Relaxed crystal structures

MgV2(BO3)2 (Pnnm), relaxed in r2SCAN+U:
{"group": "Pnnm", "cell": {"a": 4.553, "b": 5.549, "c": 8.491}, "sites": [["Mg", "2a", 0, 0, 0], ["V", "4f", 0.5, 0, 0.3225], ["B", "4g", 0.5468, 0.2467, 0], ["O", "4g", 0.255, 0.3091, 0], ["O", "8h", 0.7024, 0.1985, 0.1374]]}

AlVO(BO3) (P21/c), relaxed in r2SCAN+U:
{"group": "P2_1/a", "cell": {"a": 8.865, "b": 9.342, "c": 6.182, "beta": 92.18}, "sites": [["Al", "4e", 0.1135, 0.5623, 0.1246], ["V", "4e", 0.1265, 0.5659, 0.6228], ["V", "4e", 0.1136, 0.1924, 0.1315], ["Al", "4e", 0.1033, 0.2028, 0.636], ["B", "4e", 0.1619, 0.8727, 0.1222], ["B", "4e", 0.1641, 0.8828, 0.6072], ["O", "4e", 0.0113, 0.8753, 0.149], ["O", "4e", 0.0123, 0.8663, 0.5964], ["O", "4e", 0.2383, 0.7406, 0.1313], ["O", "4e", 0.2556, 0.7632, 0.5813], ["O", "4e", 0.2398, 0.9976, 0.0901], ["O", "4e", 0.2292, 0.0166, 0.6455], ["O", "4e", 0.0096, 0.3886, 0.1156], ["O", "4e", 0.0076, 0.3752, 0.6535]]}
